Relaxed surfaces of YNiO3 (Pnma)

Miller indices refer to the conventional cell with roughly a = 5.5 Å, b = 7.4 Å, c = 5.2 Å. A slab's termination, or an adsorbate's site, needn't be the most stable one. Unless it was free, the lattice is the bulk crystal's, which may come from another functional.

A (121) slab with O added as an adsorbate (12 Ni, 37 O and 12 Y atoms, net moment 12.4 μB), relaxed in RPBE with the first 35 atoms held:
61
Lattice="7.7053 0 0 -0.5497 10.7364 0 0 0 22.9583" pbc="T T F"
O 7.13 9.018 6.528
O 3.81 1.594 6.568
O -0.084 3.389 6.594
O 4 6.878 6.65
O 2.007 5.036 6.926
Y 1.972 2.697 7.296
Y 5.67 2.678 7.416
Ni 0.162 5.021 7.52
Ni 4.133 0.012 7.561
O 6.091 0.451 7.607
Ni 3.801 5.31 7.638
Y 2.197 7.806 7.633
O 1.748 10.018 7.601
Ni -0.218 10.42 7.56
Y 5.847 7.653 7.723
O 5.835 5.118 7.931
O 0.265 6.79 8.195
O 3.621 3.614 8.52
O 4.126 9.046 8.463
O 0.838 1.288 8.614
O 3.216 6.422 9.166
O 0.568 4.1 9.25
O 7.2 9.442 9.303
O 3.882 0.814 9.37
O 6.026 2.513 9.641
Y 5.978 0.067 9.905
O 5.822 7.239 10.111
Ni 0.275 2.484 10.229
Ni 4.127 2.484 10.229
Ni 0 7.852 10.229
Ni 3.853 7.852 10.229
Y 1.394 10.691 10.152
Y 6.311 5.013 10.307
O 1.883 8.466 10.347
Y 2.277 4.901 10.554
O 2.234 2.444 10.82
O 4.373 4.162 11.082
O -0.028 0.878 11.2
O 0.525 6.273 11.224
O 4.491 9.274 11.291
O 7.397 3.637 11.82
O 4.633 1.34 11.939
O 3.585 6.662 12.027
O -0.267 8.923 12.07
O 1.874 10.557 12.516
Y 1.832 8.085 12.751
Ni 3.899 10.379 12.81
O 2.157 4.479 12.85
Ni 4.146 4.955 12.895
Ni 0.228 5.183 12.894
O 5.986 5.676 12.885
Y 5.534 7.918 12.873
Ni -0.154 10.662 12.886
Y 2.602 2.273 13.042
Y 6.29 2.224 13.163
O 5.711 10.603 13.502
O 3.685 8.827 13.806
O 0.644 1.538 13.854
O 4.47 3.36 13.878
O 0.778 6.429 14.162
O 0.048 7.622 14.304

A (121) slab with O added as an adsorbate (12 Ni, 37 O and 12 Y atoms, net moment 11.6 μB), relaxed in RPBE with the first 35 atoms held:
61
Lattice="7.7053 0 0 -0.5497 10.7364 0 0 0 22.9583" pbc="T T F"
O 7.13 9.018 6.528
O 3.81 1.594 6.568
O -0.084 3.389 6.594
O 4 6.878 6.65
O 2.007 5.036 6.926
Y 1.972 2.697 7.296
Y 5.67 2.678 7.416
Ni 0.162 5.021 7.52
Ni 4.133 0.012 7.561
O 6.091 0.451 7.607
Ni 3.801 5.31 7.638
Y 2.197 7.806 7.633
O 1.748 10.018 7.601
Ni -0.218 10.42 7.56
Y 5.847 7.653 7.723
O 5.835 5.118 7.931
O 0.265 6.79 8.195
O 3.621 3.614 8.52
O 4.126 9.046 8.463
O 0.838 1.288 8.614
O 3.216 6.422 9.166
O 0.568 4.1 9.25
O 7.2 9.442 9.303
O 3.882 0.814 9.37
O 6.026 2.513 9.641
Y 5.978 0.067 9.905
O 5.822 7.239 10.111
Ni 0.275 2.484 10.229
Ni 4.127 2.484 10.229
Ni 0 7.852 10.229
Ni 3.853 7.852 10.229
Y 1.394 10.691 10.152
Y 6.311 5.013 10.307
O 1.883 8.466 10.347
Y 2.277 4.901 10.554
O 2.248 2.448 10.844
O 4.364 4.18 11.066
O 0.502 6.25 11.132
O 0.03 0.843 11.161
O 4.428 9.325 11.313
O 4.76 1.364 11.759
O 7.352 3.656 11.904
O 3.579 6.719 11.947
O -0.226 8.891 12.175
O 1.874 10.553 12.454
Y 1.877 8.065 12.722
O 2.152 4.542 12.832
Ni 4.154 5.039 12.83
O 5.959 5.765 12.803
Y 5.492 8.012 12.825
Ni 0.205 5.262 12.874
Ni 3.853 10.494 12.883
Ni -0.136 10.668 12.866
Y 2.618 2.242 13.17
Y 6.138 2.129 13.371
O 5.776 10.472 13.458
O 0.591 1.519 13.845
O 3.659 8.868 13.827
O 4.466 3.583 13.853
O 0.582 6.656 13.901
O 4.2 1.006 14.206

A (121) slab with Cl added as an adsorbate (1 Cl, 12 Ni, 36 O and 12 Y atoms, net moment 12.6 μB), relaxed in RPBE with the first 35 atoms held:
61
Lattice="7.7053 0 0 -0.5497 10.7364 0 0 0 22.9583" pbc="T T F"
O 7.13 9.018 6.528
O 3.81 1.594 6.568
O -0.084 3.389 6.594
O 4 6.878 6.65
O 2.007 5.036 6.926
Y 1.972 2.697 7.296
Y 5.67 2.678 7.416
Ni 0.162 5.021 7.52
Ni 4.133 0.012 7.561
O 6.091 0.451 7.607
Ni 3.801 5.31 7.638
Y 2.197 7.806 7.633
O 1.748 10.018 7.601
Ni -0.218 10.42 7.56
Y 5.847 7.653 7.723
O 5.835 5.118 7.931
O 0.265 6.79 8.195
O 3.621 3.614 8.52
O 4.126 9.046 8.463
O 0.838 1.288 8.614
O 3.216 6.422 9.166
O 0.568 4.1 9.25
O 7.2 9.442 9.303
O 3.882 0.814 9.37
O 6.026 2.513 9.641
Y 5.978 0.067 9.905
O 5.822 7.239 10.111
Ni 0.275 2.484 10.229
Ni 4.127 2.484 10.229
Ni 0 7.852 10.229
Ni 3.853 7.852 10.229
Y 1.394 10.691 10.152
Y 6.311 5.013 10.307
O 1.883 8.466 10.347
Y 2.277 4.901 10.554
O 2.238 2.449 10.832
O 4.367 4.173 11.06
O 0.505 6.249 11.134
O -0.009 0.862 11.181
O 4.434 9.335 11.324
O 4.664 1.36 11.944
O 7.373 3.657 11.89
O 3.578 6.691 11.932
O -0.228 8.876 12.172
O 1.856 10.531 12.457
Y 1.885 8.054 12.714
O 2.165 4.53 12.835
Ni 4.167 5.021 12.826
O 5.973 5.743 12.782
Y 5.517 7.969 12.812
Ni 0.21 5.268 12.879
Ni 3.888 10.419 12.919
Ni -0.107 10.649 12.865
Y 2.639 2.282 13.113
Y 6.263 2.17 13.284
O 5.816 10.524 13.475
O 0.652 1.536 13.813
O 4.509 3.546 13.818
O 3.702 8.772 13.811
O 0.576 6.658 13.904
Cl 4.096 0.848 14.99

A (121) slab with Cl added as an adsorbate (1 Cl, 12 Ni, 36 O and 12 Y atoms, net moment 11.9 μB), relaxed in RPBE with the first 35 atoms held:
61
Lattice="7.7053 0 0 -0.5497 10.7364 0 0 0 22.9583" pbc="T T F"
O 7.13 9.018 6.528
O 3.81 1.594 6.568
O -0.084 3.389 6.594
O 4 6.878 6.65
O 2.007 5.036 6.926
Y 1.972 2.697 7.296
Y 5.67 2.678 7.416
Ni 0.162 5.021 7.52
Ni 4.133 0.012 7.561
O 6.091 0.451 7.607
Ni 3.801 5.31 7.638
Y 2.197 7.806 7.633
O 1.748 10.018 7.601
Ni -0.218 10.42 7.56
Y 5.847 7.653 7.723
O 5.835 5.118 7.931
O 0.265 6.79 8.195
O 3.621 3.614 8.52
O 4.126 9.046 8.463
O 0.838 1.288 8.614
O 3.216 6.422 9.166
O 0.568 4.1 9.25
O 7.2 9.442 9.303
O 3.882 0.814 9.37
O 6.026 2.513 9.641
Y 5.978 0.067 9.905
O 5.822 7.239 10.111
Ni 0.275 2.484 10.229
Ni 4.127 2.484 10.229
Ni 0 7.852 10.229
Ni 3.853 7.852 10.229
Y 1.394 10.691 10.152
Y 6.311 5.013 10.307
O 1.883 8.466 10.347
Y 2.277 4.901 10.554
O 2.228 2.457 10.819
O 4.365 4.159 11.062
O -0.003 0.87 11.179
O 0.483 6.231 11.221
O 4.502 9.282 11.291
O 7.411 3.661 11.85
O 4.636 1.401 12.001
O 3.562 6.697 11.956
O -0.258 8.964 12.094
O 1.896 10.55 12.491
O 5.881 5.706 12.685
Y 1.846 8.077 12.718
O 2.227 4.571 12.822
Ni 3.926 10.41 12.806
Ni 4.109 4.976 12.859
Y 5.601 7.934 12.865
Ni -0.14 10.685 12.863
Ni 0.079 5.348 12.957
Y 2.585 2.335 13.05
Y 6.347 2.331 13.299
O 5.727 10.655 13.505
O 0.682 1.48 13.849
O 0.248 6.975 13.804
O 3.732 8.842 13.791
O 4.403 3.433 13.872
Cl -0.179 4.294 14.937

A (121) slab with H added as an adsorbate (1 H, 16 Ni, 48 O and 16 Y atoms, net moment 21 μB), relaxed in r2SCAN with the first 40 atoms held:
81
Lattice="7.5433 0 0 -0.459 10.5513 0 0 0 27.4049" pbc="T T F"
O 6.816 9.232 7.147
O 0.054 8.047 7.155
O 3.807 1.698 7.464
O 0.196 3.334 7.627
O 3.816 6.892 7.657
Y 5.631 2.719 8.273
O 5.687 5.104 8.348
Ni 4.047 0.11 8.431
O 5.919 0.522 8.497
Y 2.034 2.455 8.501
Y 5.79 7.667 8.54
O 1.687 10.15 8.464
Ni -0.271 10.437 8.461
Ni 0.022 4.924 8.622
Y 2.014 7.919 8.596
Ni 3.929 5.427 8.701
O 0.199 6.669 9.352
O 4.027 9.011 9.357
O 3.586 3.749 9.463
O 0.606 1.311 9.684
O 3.014 6.306 9.961
O 6.975 9.253 10.008
O 3.693 0.985 10.152
O 0.589 4.077 10.2
O 5.869 2.643 10.521
Y 5.762 0.142 10.831
Y 1.851 0.003 11.014
O 5.634 7.119 10.989
Ni -0.041 7.7 11.038
Ni 3.726 7.785 11.018
O 1.794 8.34 11.004
Ni 4.047 2.569 11.125
Ni 0.22 2.485 11.188
Y 6.211 4.959 11.36
Y 2.251 4.887 11.502
O 2.176 2.493 11.678
O 7.438 0.879 12.19
O 4.302 4.155 12.155
O 0.515 6.2 12.175
O 4.232 9.268 12.172
O 4.571 1.429 12.707
O 3.468 6.665 12.709
O 7.304 3.595 12.761
O -0.293 8.694 12.773
O 1.822 10.357 13.24
Y 1.723 7.924 13.437
Y 5.327 7.889 13.513
Ni 3.781 10.361 13.723
Ni 4.052 5.162 13.842
Ni -0.038 10.29 13.79
Y 2.62 2.287 13.877
O 2.183 4.501 13.907
Ni 0.269 5.061 13.899
O 5.946 5.742 13.909
Y 6.231 2.148 14.082
O 5.686 10.188 14.396
O 0.769 1.337 14.758
O 3.376 8.776 14.75
O 4.582 3.624 14.93
O 0.92 6.492 14.992
O 3.893 1.018 15.215
O 3.832 6.257 15.507
O 0.427 9.146 15.487
O 0.001 3.903 15.616
Y 2.101 4.894 16.237
Y 5.73 5.199 16.313
Ni 0.098 7.5 16.303
Ni 4.037 7.965 16.264
O 6.114 1.781 16.421
Y 1.999 10.439 16.399
Ni 0.435 2.211 16.498
Ni 4.31 2.416 16.468
O 2.348 2.69 16.455
Y 5.967 10.151 16.632
O 5.833 7.667 16.71
O 3.858 9.534 17.263
O 0.69 0.608 17.471
O 0.328 5.915 17.498
O 3.974 4.839 17.702
O 4.786 3.65 17.765
H 0.272 6.144 18.431

A (121) slab with CH3 added as an adsorbate (1 C, 3 H, 16 Ni, 48 O and 16 Y atoms, net moment 21 μB), relaxed in r2SCAN with the first 40 atoms held:
84
Lattice="7.5433 0 0 -0.459 10.5513 0 0 0 27.4049" pbc="T T F"
O 6.816 9.232 7.147
O 0.054 8.047 7.155
O 3.807 1.698 7.464
O 0.196 3.334 7.627
O 3.816 6.892 7.657
Y 5.631 2.719 8.273
O 5.687 5.104 8.348
Ni 4.047 0.11 8.431
O 5.919 0.522 8.497
Y 2.034 2.455 8.501
Y 5.79 7.667 8.54
O 1.687 10.15 8.464
Ni -0.271 10.437 8.461
Ni 0.022 4.924 8.622
Y 2.014 7.919 8.596
Ni 3.929 5.427 8.701
O 0.199 6.669 9.352
O 4.027 9.011 9.357
O 3.586 3.749 9.463
O 0.606 1.311 9.684
O 3.014 6.306 9.961
O 6.975 9.253 10.008
O 3.693 0.985 10.152
O 0.589 4.077 10.2
O 5.869 2.643 10.521
Y 5.762 0.142 10.831
Y 1.851 0.003 11.014
O 5.634 7.119 10.989
Ni -0.041 7.7 11.038
Ni 3.726 7.785 11.018
O 1.794 8.34 11.004
Ni 4.047 2.569 11.125
Ni 0.22 2.485 11.188
Y 6.211 4.959 11.36
Y 2.251 4.887 11.502
O 2.176 2.493 11.678
O 7.438 0.879 12.19
O 4.302 4.155 12.155
O 0.515 6.2 12.175
O 4.232 9.268 12.172
O 4.571 1.428 12.708
O 3.464 6.669 12.704
O 7.3 3.596 12.764
O -0.293 8.693 12.773
O 1.822 10.353 13.241
Y 1.723 7.921 13.437
Y 5.327 7.885 13.509
Ni 3.782 10.359 13.725
Ni 4.052 5.162 13.839
Ni -0.038 10.288 13.79
Y 2.622 2.285 13.879
O 2.169 4.496 13.906
Ni 0.269 5.057 13.897
O 5.96 5.741 13.913
Y 6.229 2.145 14.086
O 5.687 10.182 14.398
O 0.771 1.332 14.76
O 3.374 8.774 14.755
O 4.58 3.616 14.932
O 0.912 6.485 14.992
O 3.895 1.015 15.219
O 3.834 6.257 15.499
O 0.427 9.136 15.495
O 0.002 3.894 15.62
Y 2.102 4.892 16.232
Y 5.734 5.195 16.302
Ni 0.103 7.49 16.312
Ni 4.045 7.96 16.261
O 6.118 1.774 16.426
Y 2.005 10.429 16.398
Ni 0.439 2.205 16.5
Ni 4.312 2.414 16.473
O 2.346 2.69 16.46
Y 5.976 10.146 16.631
O 5.836 7.66 16.719
O 3.866 9.525 17.264
O 0.698 0.604 17.472
O 0.327 5.925 17.501
O 3.981 4.846 17.697
O 4.788 3.653 17.768
C 0.213 6.17 18.906
H 6.824 6.698 19.128
H 1.05 6.771 19.272
H 0.208 5.22 19.445

A (121) slab (16 Ni, 48 O and 16 Y atoms, net moment 20 μB), relaxed in r2SCAN with the first 40 atoms held:
80
Lattice="7.5433 0 0 -0.459 10.5513 0 0 0 27.4049" pbc="T T F"
O 6.816 9.232 7.147
O 0.054 8.047 7.155
O 3.807 1.698 7.464
O 0.196 3.334 7.627
O 3.816 6.892 7.657
Y 5.631 2.719 8.273
O 5.687 5.104 8.348
Ni 4.047 0.11 8.431
O 5.919 0.522 8.497
Y 2.034 2.455 8.501
Y 5.79 7.667 8.54
O 1.687 10.15 8.464
Ni -0.271 10.437 8.461
Ni 0.022 4.924 8.622
Y 2.014 7.919 8.596
Ni 3.929 5.427 8.701
O 0.199 6.669 9.352
O 4.027 9.011 9.357
O 3.586 3.749 9.463
O 0.606 1.311 9.684
O 3.014 6.306 9.961
O 6.975 9.253 10.008
O 3.693 0.985 10.152
O 0.589 4.077 10.2
O 5.869 2.643 10.521
Y 5.762 0.142 10.831
Y 1.851 0.003 11.014
O 5.634 7.119 10.989
Ni -0.041 7.7 11.038
Ni 3.726 7.785 11.018
O 1.794 8.34 11.004
Ni 4.047 2.569 11.125
Ni 0.22 2.485 11.188
Y 6.211 4.959 11.36
Y 2.251 4.887 11.502
O 2.176 2.493 11.678
O 7.438 0.879 12.19
O 4.302 4.155 12.155
O 0.515 6.2 12.175
O 4.232 9.268 12.172
O 4.566 1.419 12.714
O 7.313 3.58 12.732
O 3.487 6.649 12.731
O -0.3 8.694 12.753
O 1.823 10.355 13.228
Y 1.751 7.962 13.403
Y 5.334 7.888 13.546
Ni 3.783 10.364 13.717
Ni -0.045 10.28 13.781
Y 2.611 2.295 13.891
O 2.209 4.508 13.901
Ni 0.276 5.063 13.886
Ni 4.043 5.149 13.868
O 5.911 5.729 13.917
Y 6.242 2.156 14.074
O 5.678 10.207 14.385
O 3.414 8.772 14.706
O 0.767 1.311 14.752
O 4.571 3.595 14.898
O 0.988 6.544 14.945
O 3.857 0.986 15.22
O 0.418 9.1 15.444
O -0.024 3.837 15.546
O 3.802 6.179 15.554
Ni 0.074 7.421 16.204
Y 1.986 4.93 16.308
Ni 3.98 7.923 16.283
O 6.086 1.775 16.407
Ni 4.274 2.412 16.445
O 2.316 2.699 16.44
Y 5.756 5.181 16.363
Y 1.971 10.394 16.405
Ni 0.415 2.187 16.474
O 5.858 7.745 16.553
Y 5.916 10.131 16.631
O 0.185 5.957 17.248
O 3.809 9.513 17.277
O 0.656 0.599 17.441
O 3.95 4.802 17.747
O 4.729 3.617 17.759
